Relaxed structures: P-3m1 La2O3(0001) on P63/mmc Al5C3N(0001)

3 cells of La2O3(0001) on 4 of Al5C3N(0001), with [01-10] along [11-20]; the film is strained by −2.2% and −2.2% in the plane and +2.9% along its normal. The learned potential PET-MAD placed the film on the substrate, for up to three pairs of terminations. DFT then relaxed up to 6 Å on each side of the interface, with the rest of the substrate held and the rest of the film rigid, and the same atoms of each slab alone.

The interface (40 Al, 24 C, 18 La, 8 N and 27 O atoms), relaxed in r2SCAN+rVV10:
117
Lattice="6.6445 0 0 -3.3223 5.7543 0 0 0 51.2" pbc="T T F"
N -1.659 2.874 6.592
N 1.663 2.874 6.592
N -3.32 5.751 6.592
N 0.002 5.751 6.592
Al 1.663 0.956 6.731
Al 4.985 0.956 6.731
Al 0.001 3.833 6.731
Al 3.324 3.833 6.731
Al 1.662 2.873 8.622
Al 4.985 2.873 8.622
Al 0.001 5.75 8.622
Al 3.324 5.75 8.622
C 1.663 0.955 8.942
C 4.985 0.955 8.942
C 0.002 3.832 8.942
C 3.324 3.832 8.942
Al 1.661 0.959 10.854
Al 4.984 0.959 10.854
Al 0 3.836 10.854
Al 3.322 3.836 10.854
C 0 0 11.844
C 3.322 0 11.844
C -1.661 2.877 11.844
C 1.661 2.877 11.844
Al 0 1.918 12.835
Al 3.322 1.918 12.835
Al -1.661 4.795 12.835
Al 1.661 4.795 12.835
C 0 1.918 14.751
C 3.322 1.918 14.751
C -1.661 4.795 14.751
C 1.661 4.795 14.751
Al 0 0 15.043
Al 3.322 0 15.043
Al -1.661 2.877 15.043
Al 1.661 2.877 15.043
N 0 0 17.033
N 3.322 0 17.033
Al 0 1.918 17.033
Al 3.322 1.918 17.033
N -1.661 2.877 17.033
N 1.661 2.877 17.033
Al -1.661 4.795 17.033
Al 1.661 4.795 17.033
Al 0 0 19.024
Al 3.322 0 19.024
Al -1.661 2.877 19.024
Al 1.661 2.877 19.024
C 0 1.918 19.316
C 3.322 1.918 19.316
C -1.661 4.795 19.316
C 1.661 4.795 19.316
Al 0.005 1.909 21.212
Al 3.327 1.914 21.225
Al -1.673 4.779 21.246
Al 1.662 4.82 21.243
C 6.628 0.006 22.235
C 1.66 2.853 22.191
C 4.975 2.889 22.212
C 3.347 0.01 22.253
Al 1.649 0.953 23.176
Al 5.026 1.08 23.241
Al 0.022 3.76 23.213
Al 3.262 3.778 23.273
C 1.681 0.821 25.081
C 0.046 3.813 25.117
Al 0.085 5.723 25.061
C 4.997 1.085 25.222
C 3.196 3.812 25.203
Al 3.278 5.734 25.255
Al 1.595 2.709 25.611
Al -1.687 3.078 25.638
O 1.563 2.223 27.463
O -1.652 3.63 27.475
La 2.653 0.056 28.039
La 2.818 3.879 28.391
La -0.546 1.934 28.531
O 4.833 0.003 28.626
O 0.912 0.029 29.631
O 3.689 2.219 29.899
O 0.371 3.588 30.006
La 1.493 5.725 31.345
La 1.606 1.936 31.441
La -1.722 3.821 31.447
O -0.667 1.827 32.071
O 2.665 3.905 32.105
O -0.616 5.752 32.148
O 1.567 1.91 33.919
O -1.756 3.828 33.919
O 1.567 5.746 33.919
La -0.648 1.909 34.613
La 2.675 3.828 34.613
La -0.648 5.746 34.613
O 3.783 1.91 36.156
O 0.46 3.828 36.156
O -2.862 5.746 36.156
La 1.569 1.91 37.699
La -1.753 3.828 37.699
La 1.569 5.746 37.699
O -0.646 1.91 38.394
O 2.676 3.828 38.394
O -0.646 5.746 38.394
O 1.568 1.911 40.162
O -1.754 3.829 40.162
O 1.568 5.747 40.162
La -0.65 1.909 40.87
La 2.672 3.827 40.87
La -0.65 5.745 40.87
O 3.786 1.917 42.408
O 0.464 3.835 42.408
O -2.858 5.753 42.408
La 1.568 1.91 43.976
La -1.754 3.828 43.976
La 1.568 5.746 43.976
O -0.646 1.91 44.663
O 2.676 3.828 44.663
O -0.646 5.746 44.663

The strained slab of P-3m1 La2O3(0001) alone (18 La and 27 O atoms), relaxed in r2SCAN+rVV10:
45
Lattice="6.6445 0 0 -3.3223 5.7543 0 0 0 30.24" pbc="T T F"
O 1.563 1.895 6.636
O -1.76 3.813 6.636
O 1.563 5.731 6.636
La -0.653 1.895 7.305
La 2.67 3.813 7.305
La -0.653 5.731 7.305
O 3.778 1.894 8.857
O 0.456 3.812 8.857
O -2.867 5.731 8.857
La 1.562 1.895 10.393
La -1.76 3.813 10.393
La 1.562 5.731 10.393
O -0.652 1.895 11.092
O 2.67 3.813 11.092
O -0.652 5.731 11.092
O 1.562 1.895 12.881
O -1.76 3.813 12.881
O 1.562 5.731 12.881
La -0.652 1.894 13.575
La 2.67 3.812 13.575
La -0.652 5.73 13.575
O 3.778 1.894 15.118
O 0.456 3.812 15.118
O -2.866 5.731 15.118
La 1.564 1.894 16.662
La -1.758 3.812 16.662
La 1.564 5.731 16.662
O -0.651 1.894 17.357
O 2.672 3.812 17.357
O -0.651 5.731 17.357
O 1.563 1.896 19.125
O -1.759 3.814 19.125
O 1.563 5.732 19.125
La -0.654 1.893 19.832
La 2.668 3.811 19.832
La -0.654 5.73 19.832
O 3.782 1.902 21.371
O 0.459 3.82 21.371
O -2.863 5.738 21.371
La 1.563 1.894 22.938
La -1.759 3.812 22.938
La 1.563 5.731 22.938
O -0.651 1.895 23.625
O 2.672 3.813 23.625
O -0.651 5.731 23.625

The interface (40 Al, 24 C, 18 La, 8 N and 27 O atoms), relaxed in r2SCAN+rVV10:
117
Lattice="6.6445 0 0 -3.3223 5.7543 0 0 0 51.84" pbc="T T F"
Al 1.66 2.876 6.793
Al 4.983 2.876 6.793
Al -0.001 5.753 6.793
Al 3.322 5.753 6.793
C 0 1.917 7.036
C 3.322 1.917 7.036
C -1.662 4.794 7.036
C 1.661 4.794 7.036
Al 0.003 1.916 8.978
Al 3.326 1.916 8.978
Al -1.658 4.793 8.978
Al 1.665 4.793 8.978
C -1.66 2.875 9.985
C 1.662 2.875 9.985
C -3.322 5.753 9.985
C 0.001 5.753 9.985
Al 1.661 0.958 10.97
Al 4.984 0.958 10.97
Al 0 3.835 10.97
Al 3.323 3.835 10.97
C 1.661 0.959 12.883
C 4.983 0.959 12.883
C 0 3.836 12.883
C 3.322 3.836 12.883
Al 0 0 13.175
Al 3.322 0 13.175
Al -1.661 2.877 13.175
Al 1.661 2.877 13.175
N 0 0 15.166
N 3.322 0 15.166
Al 1.661 0.959 15.166
Al 4.983 0.959 15.166
N -1.661 2.877 15.166
N 1.661 2.877 15.166
Al 0 3.836 15.166
Al 3.322 3.836 15.166
Al 0 0 17.156
Al 3.322 0 17.156
Al -1.661 2.877 17.156
Al 1.661 2.877 17.156
C 1.661 0.959 17.448
C 4.983 0.959 17.448
C 0 3.836 17.448
C 3.322 3.836 17.448
Al 1.661 0.959 19.363
Al 4.983 0.959 19.363
Al 0 3.836 19.363
Al 3.322 3.836 19.363
C 0 0 20.355
C 3.322 0 20.355
C -1.661 2.877 20.355
C 1.661 2.877 20.355
Al 1.661 4.796 21.298
Al 0.013 1.919 21.369
Al 3.316 1.907 21.369
Al -1.668 4.806 21.369
C 1.66 4.796 23.162
C 0.018 1.927 23.303
C 3.32 1.899 23.303
C -1.678 4.807 23.303
Al -1.661 2.877 23.565
Al 1.679 2.951 23.615
Al 0.054 5.702 23.614
Al 3.249 5.734 23.615
Al 0.027 1.932 25.405
Al 3.321 1.889 25.404
Al -1.687 4.811 25.404
N 6.626 0.022 25.649
N -1.661 2.877 25.644
N -0.011 5.728 25.65
N 1.69 2.883 25.651
Al 1.661 4.796 26.007
O 1.659 4.798 27.836
O 1.655 0.962 28.244
La 6.119 0.908 28.835
La 2.699 2.878 28.833
La -0.528 4.855 28.831
O 4.978 2.882 28.914
O 3.809 0.704 30.354
O 0.803 2.954 30.355
O 3.68 4.983 30.358
La 4.977 2.882 31.839
La 1.655 0.963 31.907
La 1.655 4.8 31.922
O -0.569 1.022 32.587
O 2.818 2.86 32.587
O -0.605 4.762 32.588
O 1.655 0.964 34.388
O 4.977 2.882 34.388
O 1.655 4.8 34.388
La 6.085 0.963 35.082
La 2.763 2.881 35.082
La -0.559 4.8 35.082
O 3.871 0.963 36.625
O 0.549 2.882 36.625
O 3.871 4.8 36.625
La 1.657 0.963 38.169
La 4.979 2.881 38.169
La 1.657 4.8 38.169
O 6.086 0.963 38.864
O 2.764 2.881 38.864
O -0.558 4.8 38.864
O 1.656 0.965 40.632
O 4.978 2.883 40.632
O 1.656 4.801 40.632
La 6.083 0.963 41.339
La 2.761 2.881 41.339
La -0.562 4.799 41.339
O 3.874 0.971 42.878
O 0.552 2.889 42.878
O -2.77 4.807 42.878
La 1.656 0.963 44.445
La 4.978 2.881 44.445
La 1.656 4.8 44.445
O 6.087 0.964 45.132
O 2.764 2.882 45.132
O -0.558 4.8 45.132
